Relaxed structures from a DFT study of one N2 molecule on free-standing monolayer h-BN with a ten-atom hole (two fused rings) whose 8 rim atoms each carry one H; the relaxed defect's two sides differ

They can include metastable forms, forms that only their symmetry keeps from distorting, and reference structures, such as a clean host or a free molecule. Many lattices were held, and may come from another functional. Learned potentials proposed many of the starting structures, and made any amorphous part.

A sheet (43 B, 8 H and 45 N atoms), relaxed in r2SCAN+rVV10:
96
Lattice="14.9898 8.6544 0 -14.9898 8.6544 0 0 0 14" pbc="T T F"
N -11.819 8.258 5.437
H -12.689 8.762 5.372
H 2.116 1.958 5.457
B -10.616 9.009 5.544
N 1.919 14.754 5.518
H 1.046 15.256 5.469
B 3.137 15.491 5.517
B 3.152 2.544 5.581
N -9.365 8.29 5.637
N -10.616 10.463 5.586
B 1.872 13.339 5.648
N 4.385 14.771 5.621
N 3.129 3.963 5.718
B -9.365 6.845 5.666
B -8.121 9.01 5.719
N -8.119 10.454 5.739
B -9.363 11.178 5.698
N 0.615 12.612 5.732
N 3.121 12.613 5.702
B 4.373 13.334 5.695
N 5.623 3.965 5.762
B 1.873 4.688 5.805
B 4.378 4.689 5.768
B 6.871 4.685 5.831
N -8.118 6.125 5.753
N 1.876 6.131 5.83
N 4.373 6.129 5.821
B -6.873 6.847 5.799
B 3.122 6.85 5.826
N -6.873 8.289 5.784
N 3.122 8.291 5.831
B -5.625 9.008 5.835
B 1.871 9.01 5.827
B 4.37 9.012 5.836
N -0.627 10.449 5.846
N -5.625 10.45 5.847
N 1.871 10.451 5.791
N 4.369 10.453 5.809
B -6.872 11.174 5.814
B 0.622 11.168 5.791
B 3.12 11.175 5.768
B 5.617 11.175 5.819
N 5.621 12.614 5.771
B -0.63 13.305 5.789
B 6.867 13.339 5.796
H -0.632 14.501 5.767
H 0.623 3.01 5.881
N -4.38 3.966 5.943
N 0.626 4.016 5.876
B -5.629 4.687 5.892
B -3.129 4.682 5.941
B -0.625 4.684 5.916
N -5.625 6.127 5.862
N -3.127 6.123 5.915
N -0.63 6.128 5.899
N 6.868 6.127 5.871
N 9.36 6.126 5.943
B -4.375 6.845 5.884
B -1.877 6.846 5.904
B 0.623 6.846 5.864
B 5.62 6.849 5.854
B 8.115 6.847 5.919
N -4.376 8.287 5.872
N -1.877 8.287 5.89
N 0.622 8.288 5.856
N 5.619 8.291 5.865
N 8.116 8.291 5.935
B -3.127 9.007 5.884
B -0.627 9.006 5.866
B 6.867 9.012 5.894
N -3.127 10.448 5.885
N 6.865 10.454 5.877
B -4.377 11.17 5.881
B -1.877 11.165 5.869
B 8.11 11.177 5.902
N -6.873 12.616 5.852
N -4.379 12.609 5.908
N -1.872 12.61 5.872
N 8.115 12.618 5.868
B -5.625 13.337 5.905
B -3.131 13.332 5.928
H -0.886 1.884 6.025
B -1.897 2.522 6.003
N -1.88 3.95 5.96
B 10.611 6.844 5.99
N 10.62 8.298 6.012
B 9.363 9.014 5.971
B 11.849 9.027 6.039
N 9.359 10.456 5.958
N 11.852 10.46 6.017
B 10.598 11.183 5.974
N -3.176 14.749 5.997
H -2.306 15.254 6.019
H 12.907 8.47 6.074
N 1.558 1.08 8.348
N -12.428 9.389 8.628

A sheet (43 B, 8 H and 45 N atoms), relaxed in r2SCAN+rVV10:
96
Lattice="14.9898 8.6544 0 -14.9898 8.6544 0 0 0 14" pbc="T T F"
B -11.848 6.843 5.543
N -11.819 8.266 5.525
H -12.693 8.766 5.496
N 1.925 14.76 5.503
H 1.055 15.266 5.459
N -10.599 6.122 5.621
B -10.615 9.013 5.626
N 0.622 12.615 5.646
B 1.879 13.343 5.596
H -0.625 14.504 5.642
H 2.118 1.945 5.721
B 3.154 2.542 5.732
B -8.118 4.689 5.745
N -8.112 6.13 5.724
B -9.361 6.85 5.669
N -9.361 8.295 5.671
B -8.116 9.015 5.723
N -10.613 10.465 5.689
N -8.114 10.459 5.741
N -0.622 10.453 5.749
N 1.877 10.455 5.725
B -9.359 11.182 5.736
B 0.628 11.171 5.707
B 3.126 11.179 5.709
N -1.867 12.613 5.744
N 3.128 12.617 5.653
N 5.627 12.618 5.72
B -0.623 13.308 5.674
B 4.379 13.339 5.661
N -6.869 3.968 5.794
N -4.375 3.971 5.844
N 3.135 3.967 5.791
N 5.628 3.969 5.777
B -5.624 4.692 5.813
B -3.124 4.688 5.85
B 1.879 4.695 5.827
B 4.383 4.694 5.793
B 6.877 4.69 5.797
N -5.619 6.132 5.799
N -3.122 6.129 5.836
N -0.625 6.135 5.84
N 1.881 6.137 5.82
N 4.379 6.134 5.808
N 6.874 6.132 5.815
N 9.367 6.132 5.826
B 10.618 6.85 5.835
B -6.868 6.852 5.76
B -4.37 6.851 5.813
B -1.872 6.852 5.83
B 0.628 6.852 5.821
B 3.128 6.856 5.807
B 5.626 6.854 5.811
B 8.122 6.853 5.825
N -6.867 8.294 5.756
N -4.37 8.292 5.802
N -1.872 8.293 5.808
N 0.628 8.294 5.794
N 3.128 8.296 5.789
N 5.626 8.296 5.806
N 8.124 8.297 5.831
N 10.628 8.304 5.848
B -5.619 9.013 5.781
B -3.121 9.012 5.8
B -0.622 9.011 5.785
B 1.877 9.014 5.77
B 4.376 9.017 5.783
B 6.874 9.017 5.813
B 9.37 9.019 5.841
N -5.619 10.455 5.784
N -3.121 10.453 5.788
N 4.375 10.458 5.75
N 6.872 10.458 5.797
N 9.366 10.461 5.839
B -6.866 11.179 5.775
B -4.371 11.175 5.79
B -1.872 11.169 5.76
B 5.624 11.179 5.756
B 8.116 11.182 5.811
N -6.867 12.621 5.796
N -4.372 12.614 5.798
B -5.618 13.342 5.809
B -3.124 13.338 5.789
N -3.168 14.755 5.825
H -2.298 15.26 5.821
N -3.132 1.81 5.862
H -0.88 1.89 5.87
B -4.385 2.534 5.85
B -1.892 2.528 5.866
H 0.627 3.018 5.867
N -1.875 3.956 5.864
N 0.629 4.024 5.862
B -0.621 4.692 5.858
H 12.915 8.475 5.851
B 11.856 9.032 5.854
N 0.436 16.962 7.472
N 0.264 16.78 8.541

A sheet (43 B, 8 H and 45 N atoms), relaxed in r2SCAN+rVV10:
96
Lattice="14.9898 8.6544 0 -14.9898 8.6544 0 0 0 14" pbc="T T F"
N -0.542 0.465 5.481
N -14.974 8.653 6.304
H -12.697 8.764 7.727
H 1.051 15.267 7.719
B -11.853 6.842 7.802
N -11.822 8.265 7.771
N 1.92 14.759 7.768
H 2.11 1.951 7.928
N -10.604 6.121 7.892
B -9.366 6.851 7.949
N -9.366 8.296 7.94
B -10.62 9.014 7.879
N -10.619 10.467 7.942
N 0.615 12.616 7.941
N 3.122 12.617 7.94
B 1.873 13.344 7.877
B 4.374 13.339 7.949
H -0.635 14.505 7.928
B 3.148 2.545 7.982
N -8.118 6.13 8.031
B -8.122 9.016 8.011
N -8.12 10.46 8.032
N 1.87 10.455 8.032
B -9.366 11.183 8.016
B 0.622 11.173 8.015
B 3.12 11.179 8.011
N 5.621 12.619 8.031
B -0.63 13.31 7.981
N 3.127 3.967 8.081
N 5.621 3.97 8.073
B -8.123 4.689 8.069
B 4.376 4.694 8.093
B 6.87 4.691 8.119
N -5.626 6.133 8.149
N 1.874 6.137 8.149
N 4.372 6.134 8.123
B -6.874 6.853 8.08
B 3.121 6.856 8.123
B 5.619 6.855 8.141
N -6.873 8.295 8.064
N -4.376 8.293 8.14
N 0.621 8.294 8.123
N 3.121 8.296 8.103
N 5.619 8.297 8.141
B -5.625 9.015 8.102
B -3.128 9.014 8.14
B -0.628 9.013 8.119
B 1.871 9.015 8.086
B 4.37 9.018 8.103
N -5.625 10.457 8.103
N -3.127 10.455 8.122
N -0.628 10.455 8.072
N 4.369 10.458 8.064
N 6.865 10.459 8.149
B -6.873 11.18 8.086
B -4.377 11.177 8.122
B -1.878 11.171 8.091
B 5.617 11.179 8.08
N -6.873 12.623 8.123
N -4.378 12.616 8.147
N -1.873 12.616 8.08
N -6.875 3.969 8.152
N 0.623 4.025 8.247
B -5.63 4.694 8.188
B 1.872 4.694 8.159
N -3.128 6.13 8.22
N -0.631 6.135 8.219
N 6.868 6.133 8.157
N 9.361 6.133 8.218
B -4.377 6.852 8.171
B -1.878 6.854 8.202
B 0.621 6.853 8.166
B 8.115 6.853 8.202
N -1.878 8.294 8.157
N 8.116 8.298 8.22
B 6.867 9.018 8.171
B 8.109 11.183 8.188
B -5.624 13.344 8.165
B -3.13 13.34 8.156
N -3.174 14.756 8.243
B -4.394 2.536 8.31
H 0.622 3.018 8.274
N -4.382 3.973 8.265
N -1.883 3.959 8.335
B -3.131 4.691 8.275
B -0.627 4.693 8.274
B 10.612 6.851 8.272
N 10.619 8.305 8.334
B 9.362 9.02 8.275
N 9.358 10.462 8.265
H -2.303 15.26 8.27
N -3.142 1.814 8.402
B -1.903 2.534 8.426
B 11.844 9.035 8.423
H -0.893 1.9 8.519
H 12.898 8.477 8.512

A sheet (43 B, 8 H and 43 N atoms), relaxed in r2SCAN+rVV10:
94
Lattice="14.9898 8.6544 0 -14.9898 8.6544 0 0 0 14" pbc="T T F"
N -11.824 8.266 6.746
H -12.696 8.77 6.711
H 1.045 15.264 6.738
B -11.855 6.844 6.784
B -10.62 9.015 6.832
N 1.918 14.761 6.771
H 2.111 1.952 6.882
B 3.149 2.546 6.92
N -10.605 6.123 6.856
B -9.366 6.851 6.897
N -9.366 8.296 6.884
B -8.121 9.016 6.941
N -10.619 10.468 6.881
B -9.365 11.184 6.939
N 0.616 12.617 6.93
N 3.122 12.618 6.91
B 1.872 13.344 6.867
B 4.373 13.34 6.908
H -0.633 14.505 6.941
N 3.128 3.969 7.003
N 5.622 3.971 6.983
B -8.123 4.69 6.997
B 4.377 4.695 7.006
B 6.871 4.692 7.02
N -8.118 6.131 6.964
N 4.373 6.135 7.034
N 6.868 6.134 7.05
B -6.873 6.853 7.007
B 3.123 6.857 7.046
B 5.62 6.856 7.044
N -6.873 8.295 6.99
N 3.122 8.297 7.035
N 5.62 8.297 7.048
B -5.625 9.014 7.028
B 1.872 9.015 7.032
B 4.37 9.018 7.027
N -8.119 10.46 6.953
N -5.625 10.456 7.026
N -0.627 10.454 7.033
N 1.871 10.456 6.991
N 4.37 10.459 6.999
B -6.872 11.18 7.002
B -1.878 11.171 7.046
B 0.622 11.172 6.985
B 3.121 11.18 6.967
B 5.618 11.18 7.008
N -6.873 12.623 7.027
N -1.873 12.615 7.039
N 5.621 12.619 6.969
B -0.63 13.309 6.969
N -6.875 3.969 7.064
B -5.63 4.693 7.096
B 1.873 4.696 7.076
N -5.625 6.133 7.068
N -3.127 6.13 7.135
N -0.63 6.136 7.137
N 1.875 6.138 7.073
N 9.361 6.133 7.1
B -4.376 6.852 7.092
B -1.878 6.853 7.126
B 0.622 6.853 7.095
B 8.116 6.854 7.085
B 10.612 6.85 7.144
N -4.376 8.293 7.069
N -1.878 8.294 7.095
N 0.622 8.295 7.067
N 8.118 8.298 7.102
B -3.127 9.013 7.077
B -0.627 9.012 7.067
B 6.868 9.018 7.069
B 9.364 9.02 7.142
N -3.127 10.454 7.063
N 6.866 10.459 7.057
N 9.359 10.462 7.142
B -4.377 11.176 7.051
B 8.111 11.183 7.088
N -4.378 12.615 7.067
B -5.624 13.343 7.066
B -3.131 13.339 7.083
N -3.175 14.755 7.141
N -3.139 1.812 7.23
B -4.392 2.535 7.177
B -1.899 2.53 7.246
H 0.622 3.02 7.162
N -4.381 3.972 7.155
N -1.881 3.958 7.205
N 0.625 4.026 7.15
B -3.13 4.689 7.168
B -0.626 4.693 7.17
N 10.621 8.304 7.18
B 11.849 9.033 7.232
H -2.305 15.26 7.163
H -0.887 1.893 7.289
H 12.907 8.476 7.274
